Relaxed surfaces of CsTi6Sb8 (P6/mmm)

Miller indices refer to the conventional cell with roughly a = 5.7 Å, c = 14.1 Å. A slab's termination, or an adsorbate's site, needn't be the most stable one. Unless it was free, the lattice is the bulk crystal's, which may come from another functional.

A (10-11) slab (3 Cs, 24 Sb and 18 Ti atoms), relaxed in r2SCAN+rVV10:
45
Lattice="5.6862 0 0 2.8431 14.7037 0 0 0 31.84" pbc="T T F"
Sb 5.686 4.176 8.175
Ti 2.843 4.221 8.273
Sb 2.843 1.566 8.942
Sb 2.843 6.064 10.227
Sb 5.686 1.066 10.478
Ti 1.439 3.521 10.483
Ti 4.247 3.521 10.483
Cs 5.686 13.149 11.367
Sb 5.686 5.454 11.935
Sb 2.843 10.211 12.016
Ti 4.183 7.784 12.062
Ti 7.19 7.784 12.062
Ti 5.686 2.741 12.827
Sb 2.843 2.75 12.855
Sb 5.686 9.805 13.356
Sb 2.843 14.687 13.619
Sb 2.843 6.961 14.343
Ti 5.686 7.041 14.318
Sb 5.686 4.333 15.143
Ti 1.416 1.896 15.154
Ti 4.27 1.896 15.154
Sb 5.686 14.149 15.199
Cs 2.843 11.405 15.92
Sb 5.686 8.661 16.641
Sb 2.843 3.774 16.697
Ti 1.427 6.21 16.686
Ti 4.26 6.21 16.686
Ti 2.843 1.066 17.522
Sb 5.686 1.146 17.497
Sb 2.843 8.124 18.221
Sb 5.686 13.006 18.484
Ti 2.843 5.366 19.013
Sb 5.686 5.357 18.985
Ti 1.34 0.323 19.778
Ti 4.347 0.323 19.778
Sb 2.843 12.6 19.824
Sb 2.843 2.653 19.905
Cs 5.686 9.662 20.473
Ti 1.404 4.586 21.357
Ti 4.282 4.586 21.357
Sb 2.843 7.041 21.362
Sb 5.686 2.043 21.613
Sb 5.686 6.541 22.898
Ti 5.686 3.886 23.567
Sb 2.843 3.931 23.665

A (10-12) slab (3 Cs, 24 Sb and 18 Ti atoms), relaxed in r2SCAN+rVV10 with the first 22 atoms held:
45
Lattice="5.6862 0 0 0 16.9984 0 0 0 31.1087" pbc="T T F"
Ti 1.422 6.093 12.873
Ti 4.265 6.093 12.873
Cs 0 11.292 13.548
Sb 2.843 14.117 13.541
Sb 2.843 8.468 13.554
Ti 1.422 16.491 14.222
Ti 4.265 16.491 14.222
Sb 2.843 4.606 14.836
Sb 0 1.842 14.885
Ti 0 4.667 14.88
Sb 0 7.517 14.891
Sb 2.843 0.891 16.223
Sb 2.843 12.215 16.217
Ti 2.843 15.064 16.229
Sb 0 15.126 16.273
Ti 1.422 3.24 16.886
Ti 4.265 3.24 16.886
Sb 0 5.614 17.567
Cs 2.843 8.439 17.561
Sb 0 11.264 17.555
Ti 1.422 13.638 18.236
Ti 4.265 13.638 18.236
Sb 2.843 1.171 8.193
Sb 0 0.296 9.248
Cs 2.843 14.744 9.751
Ti 1.509 2.41 10.29
Ti 4.177 2.41 10.29
Sb 2.843 4.873 10.636
Ti 2.843 7.508 11.017
Sb 0 7.644 10.986
Ti 0 0.932 12.171
Sb 0 3.788 12.169
Sb 0 15.098 12.227
Sb 2.843 0.995 12.265
Sb 0 1.793 18.844
Ti 2.843 1.781 18.883
Sb 2.843 4.625 18.945
Sb 2.843 15.94 18.969
Sb 2.843 12.114 20.126
Ti 0 12.244 20.1
Sb 0 14.905 20.455
Ti 1.341 0.388 20.82
Ti 4.345 0.388 20.82
Sb 2.843 2.662 21.674
Sb 0 1.864 22.746

A (20-23) slab (5 Cs, 40 Sb and 30 Ti atoms), relaxed in r2SCAN+rVV10 with the first 36 atoms held:
75
Lattice="5.6862 0 0 2.8431 31.4012 0 0 0 30.8744" pbc="T T F"
Sb 2.843 9.425 12.545
Sb 5.686 19.883 12.54
Sb 2.843 30.341 12.535
Sb 5.686 8.653 13.994
Sb 2.843 19.111 13.989
Sb 5.686 29.568 13.984
Sb 2.843 5.758 14.311
Ti 5.686 5.825 14.346
Ti 4.265 21.525 14.346
Ti 7.108 21.525 14.346
Ti 1.422 0.609 14.356
Ti 4.265 0.609 14.356
Ti 2.843 16.309 14.356
Sb 5.686 16.376 14.391
Cs 2.843 26.768 14.351
Sb 5.686 3.024 14.713
Sb 2.843 13.482 14.708
Sb 5.686 23.967 14.718
Sb 2.843 2.252 16.161
Sb 5.686 12.709 16.157
Sb 2.843 23.195 16.166
Ti 1.422 4.666 16.519
Ti 4.265 4.666 16.519
Cs 2.843 9.909 16.524
Ti 1.422 15.151 16.528
Ti 4.265 15.151 16.528
Sb 5.686 20.301 16.483
Ti 2.843 20.367 16.519
Ti 5.686 30.852 16.528
Sb 2.843 30.918 16.564
Sb 5.686 7.108 16.891
Sb 2.843 17.566 16.886
Sb 5.686 28.024 16.881
Sb 2.843 6.336 18.339
Sb 5.686 16.794 18.334
Sb 2.843 27.252 18.329
Sb 2.843 1.515 8.161
Sb 5.686 0.779 9.315
Ti 1.509 3.01 10.084
Ti 4.178 3.01 10.084
Sb 2.843 5.5 10.096
Ti 2.843 8.166 10.131
Sb 5.686 8.287 10.107
Cs 5.686 29.709 10.122
Sb 5.686 15.839 10.453
Sb 2.843 15.157 11.588
Sb 5.686 4.615 11.775
Ti 5.686 1.764 12.136
Sb 2.843 1.845 12.217
Ti 1.435 6.999 12.155
Ti 4.251 6.999 12.155
Cs 5.686 12.277 12.202
Sb 2.843 22.723 12.241
Ti 4.332 17.449 12.272
Ti 7.04 17.449 12.272
Ti 5.686 22.611 12.332
Ti 5.686 14.062 18.548
Sb 5.686 3.487 18.649
Sb 2.843 13.963 18.626
Ti 4.332 19.228 18.603
Ti 7.04 19.228 18.603
Ti 2.843 3.483 18.686
Cs 5.686 24.408 18.684
Ti 4.25 29.683 18.72
Ti 7.122 29.683 18.72
Sb 2.843 0.665 19.131
Sb 2.843 21.521 19.286
Sb 5.686 20.841 20.419
Ti 2.843 28.542 20.743
Ti 1.342 2.339 20.784
Ti 4.345 2.339 20.784
Sb 5.686 28.412 20.778
Sb 2.843 31.23 20.756
Sb 2.843 4.704 21.339
Sb 5.686 4.048 22.508

A (20-23) slab (5 Cs, 40 Sb and 30 Ti atoms), relaxed in r2SCAN+rVV10 with the first 44 atoms held:
75
Lattice="5.6862 0 0 2.8431 31.4012 0 0 0 31.2269" pbc="T T F"
Sb 5.686 19.883 12.54
Sb 2.843 30.341 12.535
Sb 5.686 8.653 13.994
Sb 2.843 19.111 13.989
Sb 5.686 29.568 13.984
Sb 2.843 5.758 14.311
Ti 5.686 5.825 14.346
Ti 4.265 21.525 14.346
Ti 7.108 21.525 14.346
Ti 1.422 0.609 14.356
Ti 4.265 0.609 14.356
Ti 2.843 16.309 14.356
Sb 5.686 16.376 14.391
Cs 2.843 26.768 14.351
Sb 5.686 3.024 14.713
Sb 2.843 13.482 14.708
Sb 5.686 23.967 14.718
Sb 2.843 2.252 16.161
Sb 5.686 12.709 16.157
Sb 2.843 23.195 16.166
Ti 1.422 4.666 16.519
Ti 4.265 4.666 16.519
Cs 2.843 9.909 16.524
Ti 1.422 15.151 16.528
Ti 4.265 15.151 16.528
Sb 5.686 20.301 16.483
Ti 2.843 20.367 16.519
Ti 5.686 30.852 16.528
Sb 2.843 30.918 16.564
Sb 5.686 7.108 16.891
Sb 2.843 17.566 16.886
Sb 5.686 28.024 16.881
Sb 2.843 6.336 18.339
Sb 5.686 16.794 18.334
Sb 2.843 27.252 18.329
Sb 5.686 3.442 18.656
Ti 2.843 3.508 18.692
Ti 5.686 13.993 18.701
Sb 2.843 14.059 18.736
Ti 4.265 19.209 18.692
Ti 7.108 19.209 18.692
Cs 5.686 24.451 18.696
Ti 4.265 29.693 18.701
Ti 7.108 29.693 18.701
Sb 2.843 1.52 8.168
Sb 5.686 0.802 9.341
Ti 1.521 3.034 10.077
Ti 4.165 3.034 10.077
Cs 5.686 29.711 10.12
Sb 2.843 5.469 10.316
Sb 5.686 15.822 10.459
Sb 2.843 15.19 11.598
Sb 5.686 4.637 11.793
Ti 5.686 1.794 12.136
Sb 2.843 1.826 12.208
Ti 1.504 6.973 12.235
Ti 4.182 6.973 12.235
Ti 4.35 17.475 12.246
Ti 7.022 17.475 12.246
Cs 5.686 12.306 12.269
Sb 2.843 9.349 12.651
Sb 2.843 0.685 19.111
Sb 2.843 21.613 19.127
Sb 5.686 20.848 20.58
Ti 5.686 18.133 20.741
Ti 2.843 28.511 20.709
Sb 2.843 18.036 20.79
Sb 5.686 28.473 20.783
Sb 2.843 31.221 20.782
Ti 1.413 2.359 20.859
Ti 4.273 2.359 20.859
Sb 2.843 4.853 21.208
Sb 5.686 4.155 22.614
Sb 2.843 1.426 23.047
Ti 5.686 1.457 22.971

A (20-21) slab (5 Cs, 40 Sb and 30 Ti atoms), relaxed in r2SCAN+rVV10 with the first 30 atoms held:
75
Lattice="5.6862 0 0 2.8431 28.1432 0 0 0 29.7298" pbc="T T F"
Sb 5.686 15.33 12.647
Sb 2.843 24.731 12.651
Sb 2.843 8.148 13.038
Ti 5.686 8.222 13.052
Ti 4.265 22.294 13.052
Ti 7.108 22.294 13.052
Sb 5.686 1.114 13.456
Sb 5.686 19.887 13.457
Cs 2.843 12.779 13.861
Sb 5.686 5.672 14.265
Sb 5.686 24.444 14.267
Ti 1.422 3.264 14.671
Ti 4.265 3.264 14.671
Ti 5.686 17.336 14.671
Sb 2.843 17.41 14.684
Sb 2.843 0.827 15.072
Sb 5.686 10.229 15.075
Ti 1.422 7.792 15.476
Ti 4.265 7.792 15.476
Sb 2.843 21.789 15.463
Ti 5.686 21.863 15.476
Sb 2.843 5.384 15.882
Sb 5.686 14.755 15.88
Cs 2.843 26.42 16.286
Sb 2.843 9.942 16.691
Sb 5.686 19.312 16.69
Ti 2.843 2.833 17.095
Sb 5.686 2.908 17.109
Ti 4.265 16.905 17.095
Ti 7.108 16.905 17.095
Ti 2.843 9.127 8.34
Sb 5.686 9.241 8.257
Sb 2.843 2.06 8.672
Sb 2.843 6.563 9.135
Cs 5.686 13.594 9.204
Sb 5.686 18.074 9.843
Ti 1.502 4.167 9.886
Ti 4.184 4.167 9.886
Ti 2.843 18.064 9.932
Sb 5.686 1.775 9.972
Sb 2.843 11.098 10.239
Ti 1.437 8.66 10.607
Ti 4.249 8.66 10.607
Sb 5.686 22.784 10.691
Ti 2.843 22.797 10.768
Sb 5.686 6.264 10.952
Sb 2.843 15.593 11.024
Cs 5.686 27.332 11.454
Sb 2.843 20.217 11.585
Sb 5.686 10.792 11.851
Ti 5.686 3.694 12.222
Ti 4.26 17.768 12.241
Ti 7.112 17.768 12.241
Sb 2.843 3.755 12.271
Sb 2.843 14.463 17.479
Ti 4.186 21.37 17.834
Ti 7.187 21.37 17.834
Sb 5.686 23.766 17.778
Ti 2.843 7.354 17.928
Sb 5.686 7.364 17.876
Sb 2.843 0.258 18.536
Sb 2.843 18.979 18.57
Cs 5.686 11.908 18.702
Sb 2.843 23.484 19.05
Sb 2.843 4.802 19.185
Sb 5.686 16.32 19.446
Ti 2.843 16.428 19.375
Ti 1.334 2.449 19.482
Ti 4.352 2.449 19.482
Sb 5.686 0.04 19.844
Sb 2.843 9.302 20.127
Ti 1.33 6.921 20.267
Ti 4.357 6.921 20.267
Sb 5.686 4.524 20.772
Sb 5.686 9.048 21.448

A (30-32) slab (7 Cs, 56 Sb and 42 Ti atoms), relaxed in r2SCAN+rVV10 with the first 48 atoms held:
105
Lattice="5.6862 0 0 0 42.7145 0 0 0 29.7123" pbc="T T F"
Sb 2.843 19.843 12.469
Cs 0 26.962 12.469
Sb 2.843 34.082 12.469
Ti 1.422 17.417 12.737
Ti 4.265 17.417 12.737
Sb 0 0.723 12.999
Ti 0 7.842 12.999
Sb 2.843 7.769 12.982
Sb 0 14.961 12.999
Sb 2.843 24.347 13.536
Ti 2.843 31.466 13.536
Sb 2.843 38.585 13.536
Sb 0 31.539 13.553
Ti 1.422 21.891 13.798
Ti 4.265 21.891 13.798
Sb 0 5.227 14.066
Cs 2.843 12.346 14.066
Sb 0 19.465 14.066
Ti 1.422 2.8 14.335
Ti 4.265 2.8 14.335
Sb 2.843 0.344 14.596
Sb 2.843 28.821 14.596
Sb 0 35.867 14.579
Ti 2.843 35.94 14.596
Sb 0 9.731 15.133
Ti 0 16.849 15.133
Sb 0 23.969 15.133
Sb 2.843 16.922 15.151
Ti 1.422 7.275 15.395
Ti 4.265 7.275 15.395
Sb 2.843 4.848 15.663
Sb 2.843 33.325 15.663
Cs 0 40.444 15.663
Ti 1.422 30.898 15.932
Ti 4.265 30.898 15.932
Sb 0 14.204 16.193
Ti 0 21.324 16.194
Sb 2.843 21.25 16.176
Sb 0 28.442 16.193
Ti 2.843 2.233 16.73
Sb 0 2.306 16.748
Sb 2.843 9.352 16.731
Sb 2.843 37.829 16.731
Ti 1.422 35.373 16.992
Ti 4.265 35.373 16.992
Sb 0 18.708 17.261
Cs 2.843 25.827 17.261
Sb 0 32.946 17.261
Sb 2.843 1.945 8.271
Ti 2.843 9.016 8.346
Sb 0 9.134 8.271
Sb 2.843 6.411 8.992
Cs 0 13.435 9.472
Sb 0 1.585 9.553
Ti 1.502 3.977 9.607
Ti 4.184 3.977 9.607
Sb 0 30.044 9.879
Ti 0 37.102 9.935
Sb 2.843 37.206 9.887
Sb 2.843 10.874 10.358
Sb 0 17.979 10.385
Ti 2.843 17.932 10.487
Ti 1.438 8.417 10.583
Ti 4.248 8.417 10.583
Sb 0 34.502 10.6
Sb 0 6.007 10.794
Cs 2.843 41.646 10.877
Sb 2.843 29.68 11.139
Ti 1.344 32.076 11.217
Ti 4.342 32.076 11.217
Sb 2.843 15.361 11.35
Sb 0 22.418 11.447
Ti 2.843 22.46 11.569
Ti 0 3.369 11.914
Sb 0 10.477 11.945
Sb 0 38.974 11.939
Sb 2.843 3.427 11.965
Ti 1.4 36.503 12.19
Ti 4.286 36.503 12.19
Ti 1.432 16.288 17.545
Ti 4.255 16.288 17.545
Sb 0 6.714 17.766
Ti 2.843 6.702 17.818
Sb 2.843 13.824 17.779
Sb 2.843 42.294 18.032
Sb 0 37.474 18.144
Ti 0 30.358 18.16
Sb 2.843 30.273 18.262
Ti 1.498 20.704 18.519
Ti 4.189 20.704 18.519
Sb 0 23.101 18.584
Cs 0 11.197 18.844
Sb 2.843 4.084 18.927
Ti 1.333 1.719 19.093
Ti 4.353 1.719 19.093
Sb 2.843 18.279 19.128
Sb 0 42.006 19.319
Ti 2.843 15.681 19.789
Sb 2.843 22.742 19.848
Sb 0 15.572 19.851
Ti 1.33 6.139 20.129
Ti 4.357 6.139 20.129
Sb 2.843 8.526 20.124
Sb 0 3.719 20.495
Sb 0 8.2 21.426

A (30-32) slab (7 Cs, 56 Sb and 42 Ti atoms), relaxed in r2SCAN+rVV10 with the first 51 atoms held:
105
Lattice="5.6862 0 0 0 42.7145 0 0 0 30.7552" pbc="T T F"
Ti 1.422 17.417 12.72
Ti 4.265 17.417 12.72
Sb 0 0.723 12.982
Ti 0 7.842 12.982
Sb 2.843 7.769 12.964
Sb 0 14.961 12.982
Sb 2.843 24.347 13.519
Sb 0 31.539 13.536
Ti 2.843 31.466 13.519
Sb 2.843 38.585 13.519
Ti 1.422 21.891 13.78
Ti 4.265 21.891 13.78
Sb 0 5.227 14.049
Cs 2.843 12.346 14.049
Sb 0 19.465 14.049
Ti 1.422 2.8 14.317
Ti 4.265 2.8 14.317
Sb 2.843 0.344 14.579
Sb 2.843 28.821 14.579
Sb 0 35.867 14.562
Ti 2.843 35.94 14.579
Sb 0 9.731 15.116
Ti 0 16.849 15.116
Sb 2.843 16.922 15.133
Sb 0 23.969 15.116
Ti 1.422 7.275 15.378
Ti 4.265 7.275 15.378
Sb 2.843 4.848 15.646
Sb 2.843 33.325 15.646
Cs 0 40.444 15.646
Ti 1.422 30.898 15.915
Ti 4.265 30.898 15.915
Sb 0 14.204 16.176
Ti 0 21.324 16.176
Sb 2.843 21.25 16.159
Sb 0 28.442 16.176
Ti 2.843 2.233 16.713
Sb 0 2.306 16.731
Sb 2.843 9.352 16.713
Sb 2.843 37.829 16.713
Ti 1.422 35.373 16.975
Ti 4.265 35.373 16.975
Sb 0 18.708 17.243
Cs 2.843 25.827 17.243
Sb 0 32.946 17.243
Ti 1.422 16.281 17.512
Ti 4.265 16.281 17.512
Sb 0 6.634 17.756
Ti 2.843 6.707 17.774
Sb 2.843 13.826 17.773
Sb 2.843 42.302 17.773
Sb 2.843 1.88 8.287
Sb 2.843 6.352 9.174
Cs 0 13.479 9.54
Sb 0 1.556 9.591
Ti 1.513 3.941 9.58
Ti 4.173 3.941 9.58
Sb 0 30.01 9.876
Sb 2.843 10.728 10.316
Ti 1.508 8.326 10.609
Ti 4.178 8.326 10.609
Sb 0 5.979 10.81
Sb 0 34.492 10.858
Cs 2.843 41.63 10.928
Sb 2.843 29.683 11.132
Ti 1.335 32.06 11.18
Ti 4.351 32.06 11.18
Sb 2.843 15.373 11.51
Sb 0 10.445 11.717
Ti 0 3.371 11.897
Sb 2.843 3.367 11.948
Sb 0 38.905 12.032
Sb 2.843 34.129 12.344
Ti 1.342 36.506 12.254
Ti 4.345 36.506 12.254
Sb 2.843 19.837 12.49
Cs 0 27.078 12.517
Ti 0 30.331 18.147
Sb 2.843 30.359 18.269
Sb 0 37.462 18.349
Sb 0 23.187 18.351
Ti 1.437 20.743 18.575
Ti 4.249 20.743 18.575
Cs 0 11.214 18.829
Sb 2.843 4.081 18.897
Ti 1.41 1.671 19.118
Ti 4.277 1.671 19.118
Sb 2.843 18.271 19.088
Ti 0 34.885 19.224
Sb 2.843 34.831 19.302
Sb 0 41.873 19.331
Sb 0 15.638 19.841
Ti 2.843 15.643 19.766
Sb 2.843 8.599 19.926
Sb 2.843 22.869 19.927
Ti 1.41 6.137 20.18
Ti 4.276 6.137 20.18
Sb 0 3.64 20.743
Sb 0 20.291 20.922
Ti 2.843 20.334 20.871
Ti 0 0.978 21.327
Sb 2.843 0.97 21.396
Sb 0 8.275 21.506
Sb 2.843 5.714 22.53
Ti 0 5.75 22.463

A (20-21) slab (5 Cs, 40 Sb and 30 Ti atoms), relaxed in r2SCAN+rVV10 with the first 36 atoms held:
75
Lattice="5.6862 0 0 2.8431 28.1432 0 0 0 30.5213" pbc="T T F"
Sb 2.843 8.148 12.621
Ti 5.686 8.222 12.634
Ti 4.265 22.294 12.634
Ti 7.108 22.294 12.634
Sb 5.686 1.114 13.038
Sb 5.686 19.887 13.04
Cs 2.843 12.779 13.444
Sb 5.686 5.672 13.848
Sb 5.686 24.444 13.85
Ti 1.422 3.264 14.254
Ti 4.265 3.264 14.254
Ti 5.686 17.336 14.254
Sb 2.843 17.41 14.267
Sb 2.843 0.827 14.655
Sb 5.686 10.229 14.658
Sb 2.843 21.789 15.046
Ti 1.422 7.792 15.059
Ti 4.265 7.792 15.059
Ti 5.686 21.863 15.059
Sb 2.843 5.384 15.464
Sb 5.686 14.755 15.463
Cs 2.843 26.42 15.868
Sb 2.843 9.942 16.274
Sb 5.686 19.312 16.273
Ti 2.843 2.833 16.678
Sb 5.686 2.908 16.691
Ti 4.265 16.905 16.678
Ti 7.108 16.905 16.678
Sb 2.843 14.468 17.079
Sb 5.686 23.87 17.082
Sb 5.686 7.287 17.47
Ti 2.843 7.361 17.483
Ti 4.265 21.432 17.483
Ti 7.108 21.432 17.483
Sb 2.843 0.253 17.887
Sb 2.843 19.025 17.889
Sb 2.843 1.996 8.291
Cs 5.686 13.586 8.803
Sb 2.843 6.517 8.918
Ti 1.515 4.132 9.461
Ti 4.171 4.132 9.461
Sb 5.686 1.75 9.605
Sb 2.843 10.952 9.804
Ti 1.508 8.571 10.238
Ti 4.178 8.571 10.238
Sb 5.686 6.238 10.57
Sb 2.843 15.742 10.657
Cs 5.686 27.324 11.098
Sb 5.686 10.75 11.228
Sb 2.843 20.227 11.407
Ti 5.686 3.697 11.804
Sb 2.843 3.695 11.857
Ti 4.177 17.833 11.885
Ti 7.195 17.833 11.885
Sb 5.686 15.45 12.023
Sb 2.843 24.663 12.354
Cs 5.686 11.938 18.282
Sb 2.843 23.598 18.744
Sb 2.843 4.803 18.754
Ti 2.843 16.467 18.942
Ti 1.41 2.409 19.11
Ti 4.277 2.409 19.11
Sb 5.686 16.509 19.062
Sb 2.843 9.374 19.524
Sb 2.843 28.055 19.468
Sb 5.686 21.011 19.838
Ti 2.843 21.072 19.756
Ti 1.41 6.93 19.917
Ti 4.277 6.93 19.917
Sb 5.686 4.468 20.621
Sb 5.686 9.141 21.118
Sb 2.843 1.84 21.426
Ti 5.686 1.844 21.355
Ti 5.686 6.673 22.217
Sb 2.843 6.641 22.287

A (21-33) slab (7 Cs, 56 Sb and 42 Ti atoms), relaxed in r2SCAN+rVV10:
105
Lattice="15.0442 0 0 1.0746 14.9374 0 0 0 30.7737" pbc="T T F"
Sb 3.35 2.051 8.305
Sb 6.167 1.851 8.783
Sb 5.248 9.798 9.011
Sb 2.797 6.239 9.462
Ti 2.645 8.896 9.475
Ti 4.727 4.155 9.561
Sb 12.814 1.179 10.064
Sb 6.864 5.948 10.061
Ti 7.416 8.53 10.205
Sb 1.045 1.11 10.275
Ti 2.178 3.672 10.296
Sb 15.01 8.741 10.332
Cs 5.29 13.622 10.33
Ti 4.792 7.756 10.83
Ti 6.855 3.385 11.072
Ti 12.416 8.167 11.139
Ti 14.447 3.175 11.184
Sb 7.522 0.705 11.327
Sb 12.861 5.538 11.355
Sb 3.297 10.323 11.711
Sb 9.692 7.915 11.832
Ti 2.134 7.778 11.87
Ti 11.931 2.889 12.035
Sb 10.803 0.331 12.101
Sb 4.256 3.185 12.103
Cs 15.12 12.933 12.121
Sb 0.931 5.253 12.208
Sb 6.347 10.096 12.166
Ti 7.01 7.397 12.626
Ti 1.578 2.533 12.826
Ti 9.113 2.495 12.807
Ti 14.482 7.555 12.81
Sb 12.801 9.79 13.343
Sb 7.592 4.758 13.353
Sb 4.293 6.809 13.467
Sb 3.286 14.774 13.505
Ti 6.434 2.161 13.645
Ti 11.814 7.143 13.567
Cs 9.627 12.359 13.656
Sb 13.991 2.179 13.757
Sb 10.713 4.568 13.87
Sb 1.178 9.542 13.916
Sb 6.311 14.536 14.007
Ti 9.124 6.864 14.434
Ti 1.608 6.794 14.487
Ti 3.751 1.908 14.61
Ti 11.288 1.853 14.562
Sb 7.449 9.109 14.891
Sb 2.088 4.109 15.108
Sb 12.877 14.048 15.211
Ti 6.443 6.458 15.283
Sb 8.592 1.48 15.358
Sb 13.975 6.5 15.415
Cs 4.298 11.459 15.387
Ti 1.079 1.522 15.491
Sb 10.764 8.87 15.562
Sb 5.434 3.871 15.665
Sb 1.147 13.808 15.883
Ti 3.771 6.072 16.164
Ti 11.278 6.127 16.212
Ti 13.442 1.116 16.339
Ti 5.914 1.186 16.287
Sb 2.286 8.381 16.767
Sb 11.853 3.412 16.904
Sb 7.419 13.375 16.858
Sb 8.576 5.801 17.017
Ti 1.088 5.819 17.129
Cs 14.014 10.558 17.117
Ti 10.752 0.837 17.207
Sb 3.229 1.171 17.306
Sb 5.31 8.144 17.268
Sb 14.974 3.222 17.42
Sb 10.84 13.127 17.43
Ti 5.945 5.447 17.948
Ti 8.085 0.425 17.964
Ti 13.453 5.484 17.967
Ti 0.512 0.583 18.148
Sb 6.591 2.727 18.566
Sb 2.25 12.821 18.608
Sb 3.266 4.795 18.67
Ti 10.636 5.091 18.739
Sb 11.763 7.649 18.673
Cs 8.521 9.984 18.653
Sb 12.874 0.065 18.941
Ti 5.388 0.202 18.904
Sb 5.3 12.594 19.062
Sb 9.706 2.442 19.418
Sb 15.045 7.275 19.447
Ti 8.119 4.805 19.59
Ti 11.225 14.75 19.635
Ti 0.667 4.595 19.702
Ti 2.73 0.224 19.943
Cs 3.306 9.295 20.444
Sb 8.631 14.176 20.442
Ti 5.344 4.307 20.478
Sb 6.477 6.87 20.498
Ti 1.181 14.387 20.568
Sb 0.658 2.032 20.713
Sb 9.752 6.8 20.709
Ti 2.795 3.825 21.212
Sb 4.725 1.74 21.312
Ti 5.952 14.022 21.298
Sb 3.348 13.119 21.762
Sb 1.355 6.129 21.991
Sb 4.172 5.929 22.468
